Relaxed structures from a DFT study of interstitial H at the Σ3 (112)[1-10] symmetric tilt grain boundary in CsCl-type NiAl

They can include metastable forms and reference structures, such as a clean host or a free molecule. Learned potentials proposed many of the starting structures, and made any amorphous part.

A periodic cell (Al88HNi88), relaxed in r2SCAN with the first 24 atoms held:
177
Lattice="8.0999 4.9602 0 -8.0999 4.9602 0 0 0 25.9508" pbc="T T T"
Al -1.013 0.835 0
Ni -5.063 3.319 0
Ni -1.013 3.319 0
Ni 3.037 3.319 0
Al -5.063 5.794 0
Al -1.012 5.795 0
Al 3.037 5.795 0
Ni -1.012 8.279 0
Al -3.038 2.48 1.306
Al 1.012 2.48 1.306
Ni -7.088 4.926 1.26
Ni -3.038 4.926 1.26
Ni 1.012 4.926 1.26
Ni 5.063 4.926 1.26
Al -3.037 7.44 1.306
Al 1.012 7.44 1.306
Al -3.038 2.48 24.645
Al 1.012 2.48 24.645
Al -3.037 7.44 24.645
Al 1.012 7.44 24.645
Ni -7.088 4.926 24.691
Ni -3.038 4.926 24.691
Ni 1.012 4.926 24.691
Ni 5.063 4.926 24.691
Ni -1.013 1.647 2.352
Al -5.063 4.138 2.382
Al -1.013 4.137 2.382
Al 3.037 4.138 2.382
Ni -5.063 6.608 2.352
Ni -1.013 6.606 2.352
Ni 3.037 6.607 2.352
Al -1.013 9.098 2.382
Al 1.012 0.83 3.559
Ni -3.037 3.327 3.58
Ni 1.012 3.326 3.581
Ni 5.062 3.327 3.58
Al -3.038 5.79 3.558
Al 1.012 5.79 3.558
Al 5.061 5.79 3.559
Ni 1.013 8.287 3.579
Al -1.013 2.49 4.723
Al 3.037 2.491 4.723
Ni -5.062 4.975 4.729
Ni -1.013 4.974 4.729
Ni 3.036 4.975 4.73
Ni 7.086 4.974 4.729
Al -1.013 7.45 4.719
Al 3.037 7.451 4.722
Ni 1.011 1.676 5.879
Al -3.038 4.148 5.907
Al 1.012 4.147 5.906
Al 5.061 4.149 5.906
Ni -3.037 6.636 5.877
Ni 1.011 6.635 5.876
Ni 5.061 6.637 5.879
Al 1.013 9.108 5.902
Al -1.014 0.828 7.06
Ni -5.063 3.301 7.087
Ni -1.013 3.301 7.086
Ni 3.037 3.302 7.09
Al -5.061 5.789 7.058
Al -1.013 5.787 7.058
Al 3.036 5.789 7.059
Ni -1.012 8.257 7.078
Al -3.037 2.486 8.246
Al 1.011 2.487 8.245
Ni -7.085 4.962 8.221
Ni -3.037 4.963 8.235
Ni 1.012 4.963 8.231
Ni 5.06 4.964 8.233
Al -3.036 7.447 8.242
Al 1.011 7.446 8.242
Ni -1.012 1.641 9.396
Al -5.066 4.145 9.405
Al -1.012 4.143 9.407
Al 3.036 4.144 9.41
Ni -5.055 6.611 9.386
Ni -1.012 6.603 9.386
Ni 3.031 6.608 9.388
Al -1.011 9.096 9.389
Al 1.022 0.833 10.56
Ni -3.05 3.335 10.613
Ni 1.013 3.317 10.625
Ni 5.068 3.328 10.613
Al -3.038 5.797 10.586
Al 1.01 5.79 10.584
Al 5.051 5.799 10.582
Ni 1.013 8.285 10.618
Al -1.031 2.52 11.654
Al 3.052 2.496 11.663
Ni -5.07 5.007 11.71
Ni -1.015 5.012 11.711
Ni 3.03 5.005 11.714
Ni 7.064 4.985 11.674
Al -1.013 7.445 11.665
Al 3.04 7.445 11.664
H -0.22 0.587 12.976
Ni 1.07 1.663 12.973
Al -3.043 4.137 12.975
Al 1.004 4.133 12.975
Al 5.053 4.131 12.975
Ni -3.035 6.607 12.974
Ni 1.009 6.597 12.974
Ni 5.057 6.615 12.974
Al 1.073 9.037 12.975
Ni -5.071 5.006 14.238
Ni -1.017 5.011 14.236
Ni 3.029 5.004 14.234
Al -1.032 2.519 14.297
Al 3.051 2.495 14.287
Ni 7.062 4.984 14.276
Al -1.014 7.444 14.285
Al 3.039 7.444 14.287
Ni -3.052 3.335 15.338
Ni 1.012 3.317 15.325
Ni 5.066 3.327 15.338
Ni 1.011 8.285 15.332
Al 1.021 0.833 15.389
Al -3.038 5.797 15.363
Al 1.009 5.79 15.365
Al 5.05 5.799 15.368
Al -5.067 4.146 16.544
Al -1.013 4.143 16.542
Al 3.035 4.145 16.539
Ni -1.013 1.641 16.555
Ni -5.056 6.612 16.564
Ni -1.012 6.603 16.564
Ni 3.03 6.608 16.563
Al -1.012 9.096 16.561
Al -3.038 2.486 17.704
Al 1.011 2.487 17.705
Ni -7.085 4.962 17.729
Ni -3.038 4.963 17.715
Ni 1.012 4.963 17.719
Ni 5.059 4.964 17.718
Al -3.036 7.447 17.708
Al 1.011 7.446 17.708
Al -1.015 0.828 18.89
Ni -5.063 3.301 18.863
Ni -1.013 3.301 18.864
Ni 3.037 3.302 18.861
Al -5.061 5.789 18.892
Al -1.014 5.786 18.892
Al 3.036 5.789 18.891
Ni -1.013 8.256 18.872
Al -3.038 4.148 20.044
Al 1.012 4.147 20.044
Al 5.061 4.148 20.044
Al 1.012 9.107 20.048
Ni 1.011 1.675 20.071
Ni -3.038 6.636 20.073
Ni 1.011 6.634 20.073
Ni 5.061 6.636 20.071
Al -1.014 2.489 21.228
Al 3.037 2.49 21.228
Ni -5.062 4.975 21.22
Ni -1.013 4.973 21.22
Ni 3.036 4.974 21.219
Ni 7.086 4.973 21.22
Al -1.013 7.449 21.232
Al 3.037 7.45 21.229
Al 1.012 0.829 22.392
Ni -3.038 3.326 22.37
Ni 1.012 3.325 22.37
Ni 5.061 3.327 22.371
Al -3.038 5.79 22.393
Al 1.012 5.789 22.393
Al 5.062 5.79 22.392
Ni 1.013 8.286 22.371
Ni -1.013 1.647 23.598
Al -5.063 4.138 23.569
Al -1.013 4.137 23.569
Al 3.037 4.138 23.569
Ni -5.063 6.607 23.599
Ni -1.013 6.606 23.599
Ni 3.037 6.607 23.599
Al -1.013 9.098 23.569

A periodic cell (Al88HNi88), relaxed in r2SCAN with the first 24 atoms held:
177
Lattice="8.0999 4.9602 0 -8.0999 4.9602 0 0 0 25.9508" pbc="T T T"
Al -1.013 0.835 0
Ni -5.063 3.319 0
Ni -1.013 3.319 0
Ni 3.037 3.319 0
Al -5.063 5.794 0
Al -1.012 5.795 0
Al 3.037 5.795 0
Ni -1.012 8.279 0
Al -3.038 2.48 1.306
Al 1.012 2.48 1.306
Ni -7.088 4.926 1.26
Ni -3.038 4.926 1.26
Ni 1.012 4.926 1.26
Ni 5.063 4.926 1.26
Al -3.037 7.44 1.306
Al 1.012 7.44 1.306
Al -3.038 2.48 24.645
Al 1.012 2.48 24.645
Al -3.037 7.44 24.645
Al 1.012 7.44 24.645
Ni -7.088 4.926 24.691
Ni -3.038 4.926 24.691
Ni 1.012 4.926 24.691
Ni 5.063 4.926 24.691
Ni -1.014 1.647 2.353
Al -5.063 4.137 2.381
Al -1.013 4.138 2.383
Al 3.037 4.138 2.382
Ni -5.063 6.607 2.352
Ni -1.013 6.608 2.353
Ni 3.036 6.606 2.352
Al -1.013 9.098 2.383
Al 1.011 0.83 3.558
Ni -3.038 3.327 3.581
Ni 1.012 3.327 3.58
Ni 5.063 3.327 3.58
Al -3.038 5.79 3.558
Al 1.012 5.79 3.56
Al 5.062 5.79 3.56
Ni 1.013 8.287 3.58
Al -1.014 2.491 4.724
Al 3.037 2.489 4.72
Ni -5.063 4.973 4.727
Ni -1.014 4.976 4.731
Ni 3.037 4.973 4.732
Ni 7.087 4.976 4.731
Al 3.037 7.449 4.723
Al -1.012 7.451 4.724
Ni 1.012 1.675 5.877
Al -3.038 4.147 5.907
Al 1.011 4.148 5.907
Al 5.063 4.148 5.907
Ni -3.038 6.636 5.877
Ni 1.012 6.636 5.881
Ni 5.061 6.635 5.881
Al 1.012 9.107 5.907
Al -1.012 0.828 7.061
Ni -5.063 3.296 7.086
Ni -1.015 3.301 7.091
Ni 3.037 3.295 7.081
Al -5.063 5.783 7.054
Al -1.014 5.788 7.061
Al 3.037 5.785 7.062
Ni -1.011 8.261 7.091
Al -3.039 2.485 8.248
Al 1.012 2.486 8.244
Ni -7.087 4.961 8.235
Ni -3.039 4.961 8.235
Ni 1.01 4.961 8.235
Ni 5.064 4.962 8.235
Al -3.038 7.447 8.244
Al 1.013 7.445 8.248
Ni -1.009 1.651 9.39
Al -5.063 4.136 9.406
Al -1.012 4.147 9.41
Al 3.037 4.133 9.395
Ni -5.063 6.594 9.374
Ni -1.017 6.612 9.39
Ni 3.037 6.597 9.398
Al -1.013 9.107 9.41
Al 1.015 0.838 10.583
Ni -3.036 3.332 10.619
Ni 1.014 3.33 10.624
Ni 5.06 3.33 10.624
Al -3.041 5.798 10.584
Al 0.999 5.802 10.584
Al 5.075 5.802 10.583
Ni 1.01 8.292 10.619
Al 3.037 2.451 11.645
Al -1.014 2.498 11.665
Ni -5.063 4.988 11.706
Ni -1.026 5.018 11.71
Ni 3.037 5.026 11.664
Ni 7.101 5.018 11.709
Al -1.013 7.458 11.665
Al 3.036 7.462 11.668
Ni 1.016 1.667 12.973
Al -3.039 4.145 12.975
Al 0.952 4.145 12.975
Al 5.123 4.145 12.975
H 3.039 4.151 12.974
Ni -3.045 6.628 12.974
Ni 0.994 6.625 12.974
Ni 5.076 6.626 12.973
Al 1.013 9.104 12.975
Ni -5.064 4.986 14.242
Ni -1.028 5.016 14.239
Ni 7.1 5.016 14.239
Al 3.036 2.45 14.305
Al -1.014 2.497 14.285
Ni 3.036 5.025 14.286
Al -1.014 7.457 14.285
Al 3.036 7.461 14.282
Ni -3.037 3.331 15.331
Ni 1.013 3.329 15.326
Ni 5.059 3.329 15.325
Ni 1.008 8.291 15.331
Al 1.014 0.837 15.366
Al -3.042 5.797 15.366
Al 0.998 5.801 15.366
Al 5.075 5.801 15.366
Al -5.064 4.136 16.544
Al -1.013 4.146 16.54
Al -1.014 9.107 16.54
Ni -1.01 1.651 16.56
Al 3.037 4.132 16.555
Ni -5.064 6.594 16.576
Ni -1.018 6.611 16.56
Ni 3.036 6.597 16.552
Al -3.04 2.484 17.702
Al 1.012 2.486 17.706
Ni -7.087 4.961 17.716
Ni -3.039 4.961 17.716
Ni 1.01 4.961 17.715
Ni 5.064 4.961 17.715
Al -3.039 7.446 17.705
Al 1.013 7.444 17.702
Al -1.013 0.828 18.889
Ni -5.063 3.295 18.864
Ni -1.015 3.3 18.859
Ni 3.037 3.295 18.87
Al -5.064 5.783 18.896
Al -1.014 5.788 18.889
Al 3.037 5.785 18.888
Ni -1.011 8.261 18.859
Al -3.038 4.146 20.043
Al 1.01 4.147 20.043
Al 5.063 4.147 20.043
Al 1.012 9.107 20.043
Ni 1.011 1.674 20.073
Ni -3.039 6.635 20.072
Ni 1.012 6.635 20.068
Ni 5.061 6.635 20.068
Al -1.014 2.49 21.227
Al 3.037 2.488 21.23
Ni -5.064 4.972 21.222
Ni -1.014 4.975 21.218
Ni 3.037 4.972 21.218
Ni 7.087 4.975 21.218
Al 3.037 7.448 21.228
Al -1.012 7.45 21.226
Al 1.011 0.829 22.392
Ni -3.038 3.326 22.37
Ni 1.011 3.326 22.37
Ni 5.063 3.326 22.37
Al -3.038 5.789 22.392
Al 1.012 5.79 22.391
Al 5.062 5.79 22.391
Ni 1.012 8.286 22.37
Ni -1.013 1.647 23.598
Al -5.063 4.137 23.569
Al -1.013 4.138 23.568
Al 3.037 4.137 23.568
Ni -5.063 6.607 23.599
Ni -1.012 6.607 23.598
Ni 3.037 6.606 23.598
Al -1.013 9.098 23.568

A periodic cell (Al88HNi88), relaxed in r2SCAN with the first 24 atoms held:
177
Lattice="8.0999 4.9602 0 -8.0999 4.9602 0 0 0 25.9508" pbc="T T T"
Al -1.013 0.835 0
Ni -5.063 3.319 0
Ni -1.013 3.319 0
Ni 3.037 3.319 0
Al -5.063 5.794 0
Al -1.012 5.795 0
Al 3.037 5.795 0
Ni -1.012 8.279 0
Al -3.038 2.48 1.306
Al 1.012 2.48 1.306
Ni -7.088 4.926 1.26
Ni -3.038 4.926 1.26
Ni 1.012 4.926 1.26
Ni 5.063 4.926 1.26
Al -3.037 7.44 1.306
Al 1.012 7.44 1.306
Al -3.038 2.48 24.645
Al 1.012 2.48 24.645
Al -3.037 7.44 24.645
Al 1.012 7.44 24.645
Ni -7.088 4.926 24.691
Ni -3.038 4.926 24.691
Ni 1.012 4.926 24.691
Ni 5.063 4.926 24.691
Ni -1.012 1.647 2.35
Al -5.064 4.138 2.383
Al -1.014 4.138 2.38
Al 3.038 4.138 2.379
Ni -5.064 6.608 2.35
Ni -1.014 6.608 2.354
Ni 3.038 6.607 2.354
Al -1.012 9.098 2.383
Al 1.012 0.827 3.555
Ni -3.039 3.33 3.579
Ni 1.012 3.325 3.571
Ni 5.063 3.33 3.58
Al -3.042 5.793 3.558
Al 1.012 5.79 3.557
Al 5.065 5.793 3.558
Ni 1.012 8.28 3.591
Al -1.013 2.495 4.721
Al 3.036 2.495 4.721
Ni -5.065 4.979 4.733
Ni -1.02 4.978 4.724
Ni 3.043 4.979 4.724
Ni 7.088 4.979 4.733
Al -1.016 7.455 4.725
Al 3.04 7.455 4.724
Ni 1.012 1.671 5.863
Al 1.012 4.142 5.88
Al -3.038 4.152 5.907
Al 5.061 4.152 5.907
Ni -3.046 6.644 5.876
Ni 1.012 6.641 5.877
Ni 5.069 6.644 5.876
Al 1.012 9.111 5.911
Al -1.011 0.834 7.062
Ni -5.058 3.311 7.094
Ni -1.011 3.307 7.096
Ni 3.034 3.307 7.096
Al -5.065 5.794 7.062
Al -1.035 5.8 7.05
Al 3.059 5.8 7.05
Ni -1.018 8.271 7.094
Ni 1.012 5.038 8.122
Al -3.038 2.486 8.249
Al 1.012 2.459 8.222
Ni -7.088 4.957 8.242
Ni -3.051 4.967 8.234
Ni 5.075 4.966 8.235
Al -3.038 7.446 8.25
Al 1.012 7.466 8.251
Ni -1.008 1.651 9.394
Al -5.063 4.141 9.418
Al -1.05 4.14 9.415
H 1.012 4.132 9.414
Al 3.074 4.14 9.415
Ni -5.068 6.611 9.394
Ni -1.011 6.597 9.397
Ni 3.034 6.597 9.397
Al -1.013 9.101 9.418
Al 1.012 0.817 10.599
Ni -3.049 3.313 10.631
Ni 5.074 3.313 10.631
Al -3.039 5.787 10.595
Al 1.012 5.814 10.616
Al 5.063 5.787 10.595
Ni 1.012 8.287 10.633
Ni 1.012 3.258 10.738
Al -1.037 2.471 11.687
Al 3.059 2.471 11.687
Ni -5.059 4.987 11.72
Ni -1.008 4.994 11.713
Ni 3.033 4.995 11.713
Ni 7.084 4.986 11.72
Al -1.012 7.439 11.678
Al 3.035 7.44 11.678
Ni 1.01 1.645 12.988
Al -3.037 4.13 12.983
Al 1.011 4.138 13.008
Al 5.06 4.131 12.983
Ni -3.035 6.604 12.985
Ni 1.01 6.613 12.992
Ni 5.054 6.604 12.985
Al 1.012 9.094 12.987
Ni -5.064 5.006 14.242
Ni -1.016 5.005 14.242
Ni 3.038 5.005 14.242
Ni 7.085 5.006 14.242
Al -1.014 2.491 14.295
Al 3.036 2.49 14.295
Al -1.014 7.452 14.29
Al 3.035 7.451 14.29
Ni -3.042 3.323 15.338
Ni 1.011 3.323 15.347
Ni 5.063 3.323 15.338
Ni 1.011 8.282 15.341
Al 1.011 0.832 15.367
Al -3.039 5.792 15.368
Al 1.011 5.792 15.371
Al 5.062 5.792 15.369
Al -5.064 4.141 16.543
Al -1.015 4.141 16.545
Al 3.038 4.141 16.545
Al -1.014 9.101 16.543
Ni -1.014 1.643 16.567
Ni -5.064 6.603 16.567
Ni -1.015 6.604 16.565
Ni 3.037 6.604 16.565
Al -3.039 2.482 17.708
Al 1.011 2.48 17.71
Ni -7.088 4.956 17.716
Ni -3.039 4.958 17.718
Ni 1.012 4.956 17.717
Ni 5.062 4.958 17.718
Al -3.039 7.442 17.708
Al 1.011 7.441 17.708
Al -1.013 0.824 18.893
Ni -5.063 3.297 18.863
Ni -1.014 3.296 18.865
Ni 3.037 3.296 18.865
Al -5.064 5.784 18.893
Al -1.014 5.784 18.892
Al 3.036 5.784 18.892
Ni -1.013 8.257 18.863
Al -3.039 4.145 20.045
Al 1.011 4.145 20.045
Al 5.062 4.145 20.045
Al 1.011 9.105 20.045
Ni 1.011 1.673 20.074
Ni -3.038 6.633 20.073
Ni 1.011 6.633 20.072
Ni 5.061 6.633 20.073
Al -1.013 2.488 21.229
Al 3.037 2.488 21.229
Ni -5.064 4.972 21.22
Ni -1.014 4.972 21.22
Ni 3.037 4.972 21.22
Ni 7.087 4.972 21.22
Al -1.013 7.448 21.228
Al 3.036 7.448 21.229
Al 1.012 0.829 22.393
Ni -3.038 3.325 22.371
Ni 1.012 3.326 22.371
Ni 5.062 3.325 22.371
Al -3.038 5.789 22.392
Al 1.012 5.789 22.392
Al 5.062 5.788 22.392
Ni 1.012 8.286 22.371
Ni -1.013 1.646 23.599
Al -5.063 4.137 23.569
Al -1.013 4.137 23.569
Al 3.037 4.137 23.569
Ni -5.062 6.606 23.599
Ni -1.013 6.607 23.598
Ni 3.037 6.606 23.599
Al -1.013 9.097 23.568

A periodic cell (Al88HNi88), relaxed in r2SCAN with the first 24 atoms held:
177
Lattice="8.0999 4.9602 0 -8.0999 4.9602 0 0 0 25.9508" pbc="T T T"
Al -1.013 0.835 0
Ni -5.063 3.319 0
Ni -1.013 3.319 0
Ni 3.037 3.319 0
Al -5.063 5.794 0
Al -1.012 5.795 0
Al 3.037 5.795 0
Ni -1.012 8.279 0
Al -3.038 2.48 1.306
Al 1.012 2.48 1.306
Ni -7.088 4.926 1.26
Ni -3.038 4.926 1.26
Ni 1.012 4.926 1.26
Ni 5.063 4.926 1.26
Al -3.037 7.44 1.306
Al 1.012 7.44 1.306
Al -3.038 2.48 24.645
Al 1.012 2.48 24.645
Al -3.037 7.44 24.645
Al 1.012 7.44 24.645
Ni -7.088 4.926 24.691
Ni -3.038 4.926 24.691
Ni 1.012 4.926 24.691
Ni 5.063 4.926 24.691
Ni -1.013 1.648 2.352
Al -5.062 4.138 2.381
Al -1.013 4.139 2.382
Al 3.038 4.139 2.382
Ni -5.062 6.608 2.352
Ni -1.013 6.608 2.353
Ni 3.037 6.608 2.353
Al -1.012 9.098 2.381
Al 1.013 0.831 3.555
Ni -3.038 3.329 3.581
Ni 1.013 3.329 3.58
Ni 5.065 3.329 3.58
Al -3.037 5.792 3.559
Al 1.012 5.791 3.559
Al 5.062 5.792 3.56
Ni 1.014 8.288 3.58
Al -1.013 2.494 4.72
Al 3.039 2.493 4.72
Ni -5.063 4.978 4.729
Ni -1.013 4.979 4.731
Ni 3.037 4.976 4.733
Ni 7.089 4.978 4.727
Al -1.012 7.453 4.724
Al 3.038 7.453 4.723
Ni 1.012 1.676 5.868
Al -3.038 4.154 5.906
Al 1.013 4.152 5.908
Al 5.066 4.153 5.906
Ni -3.038 6.64 5.881
Ni 1.013 6.639 5.879
Ni 5.064 6.643 5.88
Al 1.014 9.111 5.904
Al -1.007 0.833 7.054
Ni -5.063 3.304 7.086
Ni -1.014 3.306 7.083
Ni 3.043 3.304 7.077
Al -5.063 5.793 7.061
Al -1.009 5.791 7.061
Al 3.04 5.794 7.063
Ni -1.009 8.264 7.09
Al -3.04 2.495 8.245
Al 1.016 2.482 8.223
Ni -7.087 4.96 8.23
Ni -3.039 4.974 8.232
Ni 1.021 4.962 8.248
Ni 5.083 4.979 8.229
Al 1.016 7.446 8.244
Al -3.037 7.455 8.246
Ni -1.009 1.648 9.384
Al -5.063 4.152 9.404
Al -1.024 4.152 9.401
Al 3.062 4.154 9.39
Ni -5.064 6.624 9.397
Ni -1.017 6.613 9.388
Ni 3.034 6.607 9.403
Al -1.014 9.103 9.41
Al 1.012 0.813 10.586
Ni 0.937 3.245 10.57
Ni -3.037 3.341 10.615
Ni 5.054 3.332 10.629
Al -3.034 5.8 10.587
Al 1.002 5.82 10.582
Al 5.083 5.809 10.575
Ni 1.005 8.29 10.616
H 2.025 4.138 11.278
Al -1.036 2.482 11.681
Al 3.057 2.455 11.68
Ni -5.059 5.001 11.713
Ni -1.005 5.003 11.712
Ni 7.089 4.995 11.715
Al -1.017 7.449 11.672
Al 3.036 7.499 11.666
Ni 3.13 5.118 11.782
Ni 1.009 1.654 12.971
Al -3.035 4.137 12.978
Al 0.971 4.132 13.023
Al 5.074 4.132 12.993
Ni -3.035 6.607 12.982
Ni 1.005 6.604 12.975
Ni 5.069 6.616 12.979
Al 1.01 9.093 12.977
Ni -5.065 4.99 14.235
Ni -1.026 5.01 14.244
Ni 7.091 5.006 14.237
Al -1.021 2.487 14.29
Al 3.03 2.481 14.286
Ni 3.022 4.979 14.26
Al 3.036 7.428 14.278
Al -1.015 7.451 14.285
Ni -3.046 3.316 15.33
Ni 5.058 3.316 15.339
Ni 1.013 8.275 15.325
Al 1.013 0.825 15.361
Ni 1.005 3.311 15.35
Al -3.046 5.788 15.365
Al 1.006 5.789 15.371
Al 5.059 5.785 15.363
Al -5.067 4.132 16.537
Al -1.02 4.138 16.542
Al 3.035 4.132 16.549
Al -1.013 9.098 16.538
Ni -1.012 1.641 16.56
Ni -5.07 6.595 16.563
Ni -1.02 6.603 16.56
Ni 3.034 6.597 16.561
Al -3.04 2.477 17.703
Al 1.009 2.476 17.711
Ni -7.089 4.952 17.714
Ni -3.044 4.952 17.714
Ni 1.007 4.953 17.718
Ni 5.062 4.953 17.715
Al -3.042 7.437 17.707
Al 1.009 7.438 17.703
Al -1.014 0.822 18.889
Ni -5.065 3.292 18.859
Ni -1.016 3.294 18.862
Ni 3.035 3.291 18.867
Al -5.066 5.78 18.891
Al -1.017 5.782 18.889
Al 3.035 5.78 18.889
Ni -1.014 8.254 18.86
Al -3.041 4.142 20.043
Al 1.01 4.142 20.045
Al 5.061 4.142 20.043
Al 1.011 9.102 20.042
Ni 1.01 1.67 20.074
Ni -3.041 6.63 20.072
Ni 1.01 6.63 20.069
Ni 5.06 6.63 20.07
Al -1.015 2.486 21.228
Al 3.036 2.486 21.23
Ni -5.065 4.97 21.219
Ni -1.016 4.971 21.218
Ni 3.036 4.97 21.218
Ni 7.086 4.971 21.218
Al -1.014 7.446 21.227
Al 3.036 7.446 21.226
Al 1.011 0.827 22.392
Ni -3.039 3.324 22.37
Ni 1.011 3.324 22.371
Ni 5.062 3.324 22.37
Al -3.039 5.787 22.392
Al 1.011 5.787 22.391
Al 5.061 5.788 22.391
Ni 1.011 8.284 22.37
Ni -1.013 1.646 23.599
Al -5.064 4.136 23.568
Al -1.014 4.137 23.568
Al 3.037 4.136 23.568
Ni -5.063 6.606 23.6
Ni -1.013 6.606 23.598
Ni 3.037 6.606 23.598
Al -1.013 9.097 23.568

A periodic cell (Al88HNi88), relaxed in r2SCAN with the first 24 atoms held:
177
Lattice="8.0999 4.9602 0 -8.0999 4.9602 0 0 0 25.9508" pbc="T T T"
Al -1.013 0.835 0
Ni -5.063 3.319 0
Ni -1.013 3.319 0
Ni 3.037 3.319 0
Al -5.063 5.794 0
Al -1.012 5.795 0
Al 3.037 5.795 0
Ni -1.012 8.279 0
Al -3.038 2.48 1.306
Al 1.012 2.48 1.306
Ni -7.088 4.926 1.26
Ni -3.038 4.926 1.26
Ni 1.012 4.926 1.26
Ni 5.063 4.926 1.26
Al -3.037 7.44 1.306
Al 1.012 7.44 1.306
Al -3.038 2.48 24.645
Al 1.012 2.48 24.645
Al -3.037 7.44 24.645
Al 1.012 7.44 24.645
Ni -7.088 4.926 24.691
Ni -3.038 4.926 24.691
Ni 1.012 4.926 24.691
Ni 5.063 4.926 24.691
Ni -1.014 1.646 2.351
Al -5.063 4.138 2.382
Al -1.013 4.137 2.382
Al 3.037 4.138 2.383
Ni -5.062 6.608 2.353
Ni -1.012 6.606 2.354
Ni 3.036 6.608 2.353
Al -1.013 9.096 2.379
Al 1.012 0.829 3.554
Ni -3.04 3.329 3.579
Ni 1.011 3.326 3.581
Ni 5.063 3.328 3.579
Al -3.039 5.791 3.56
Al 1.012 5.789 3.559
Al 5.06 5.791 3.557
Ni 1.011 8.286 3.581
Al -1.015 2.491 4.722
Al 3.039 2.493 4.723
Ni -5.066 4.976 4.731
Ni -1.014 4.976 4.729
Ni 3.037 4.978 4.734
Ni 7.085 4.971 4.72
Al -1.014 7.45 4.722
Al 3.036 7.453 4.722
Ni 1.013 1.673 5.86
Al -3.038 4.148 5.906
Al 1.012 4.149 5.908
Al 5.066 4.149 5.904
Ni -3.036 6.636 5.882
Ni 1.011 6.637 5.877
Ni 5.059 6.639 5.874
Al 1.009 9.109 5.908
Al -1.012 0.819 7.04
Ni -5.069 3.306 7.086
Ni -1.011 3.296 7.098
Ni 3.057 3.314 7.09
Al -5.065 5.791 7.06
Al -1.011 5.784 7.06
Al 3.034 5.791 7.063
Ni -1.011 8.252 7.088
Al -3.057 2.488 8.236
Al 1.034 2.481 8.205
Ni -7.089 4.966 8.245
Ni -3.048 4.965 8.23
Ni 1.009 4.954 8.244
Ni 5.059 4.955 8.233
Al 1.013 7.443 8.247
Al -3.038 7.441 8.25
Ni -1.1 1.571 9.351
Al -5.061 4.139 9.413
Al 3.049 4.143 9.415
Al -1.033 4.167 9.402
Ni -5.07 6.601 9.396
Ni -1.014 6.607 9.394
Ni 3.032 6.607 9.395
Al -1.011 9.077 9.412
H 0.034 2.494 9.955
Al 1.033 0.8 10.607
Ni -3.029 3.317 10.62
Ni 5.071 3.311 10.627
Al -3.036 5.787 10.593
Al 1.013 5.81 10.596
Al 5.044 5.78 10.604
Ni 1.016 8.272 10.63
Ni 1.092 3.393 10.702
Al -1.031 2.48 11.7
Al 3.063 2.47 11.686
Ni -5.049 4.986 11.721
Ni -1.009 4.986 11.713
Ni 3.036 5.001 11.733
Ni 7.09 4.998 11.706
Al -1.012 7.44 11.679
Al 3.042 7.447 11.675
Ni 1.006 1.657 12.971
Al -3.034 4.132 12.982
Al 1.01 4.147 13.013
Al 5.067 4.132 12.983
Ni -3.034 6.606 12.984
Ni 1.009 6.618 12.983
Ni 5.045 6.604 12.988
Al 1.011 9.098 12.983
Ni -5.064 5.011 14.238
Ni -1.017 5.011 14.244
Ni 7.086 5.01 14.236
Al -1.015 2.495 14.299
Al 3.035 2.495 14.293
Ni 3.04 5.008 14.251
Al -1.014 7.456 14.29
Al 3.032 7.454 14.288
Ni -3.043 3.323 15.335
Ni 1.011 3.325 15.346
Ni 5.061 3.325 15.338
Ni 1.01 8.289 15.336
Al 1.011 0.836 15.363
Al -3.04 5.794 15.368
Al 1.011 5.798 15.369
Al 5.064 5.794 15.37
Al -5.064 4.145 16.541
Al -1.016 4.145 16.545
Al 3.038 4.145 16.547
Al -1.013 9.106 16.541
Ni -1.011 1.647 16.567
Ni -5.065 6.607 16.565
Ni -1.016 6.608 16.564
Ni 3.038 6.609 16.564
Al -3.038 2.485 17.707
Al 1.012 2.485 17.71
Ni -7.088 4.961 17.715
Ni -3.04 4.961 17.718
Ni 1.012 4.962 17.718
Ni 5.064 4.961 17.718
Al -3.039 7.445 17.708
Al 1.011 7.446 17.706
Al -1.012 0.827 18.892
Ni -5.063 3.3 18.861
Ni -1.014 3.3 18.865
Ni 3.038 3.3 18.865
Al -5.064 5.788 18.892
Al -1.014 5.788 18.891
Al 3.037 5.788 18.892
Ni -1.013 8.259 18.862
Al -3.039 4.147 20.044
Al 1.012 4.148 20.045
Al 5.062 4.148 20.045
Al 1.011 9.107 20.043
Ni 1.012 1.675 20.074
Ni -3.039 6.636 20.074
Ni 1.011 6.636 20.072
Ni 5.062 6.635 20.073
Al -1.013 2.49 21.229
Al 3.037 2.49 21.23
Ni -5.064 4.974 21.219
Ni -1.014 4.974 21.219
Ni 3.037 4.974 21.219
Ni 7.087 4.974 21.22
Al -1.013 7.45 21.228
Al 3.037 7.45 21.228
Al 1.012 0.83 22.393
Ni -3.038 3.326 22.371
Ni 1.012 3.327 22.371
Ni 5.063 3.326 22.371
Al -3.038 5.79 22.392
Al 1.012 5.79 22.392
Al 5.062 5.79 22.392
Ni 1.012 8.287 22.37
Ni -1.013 1.647 23.599
Al -5.063 4.138 23.568
Al -1.013 4.138 23.568
Al 3.037 4.138 23.569
Ni -5.063 6.607 23.599
Ni -1.013 6.607 23.598
Ni 3.037 6.607 23.598
Al -1.013 9.098 23.568
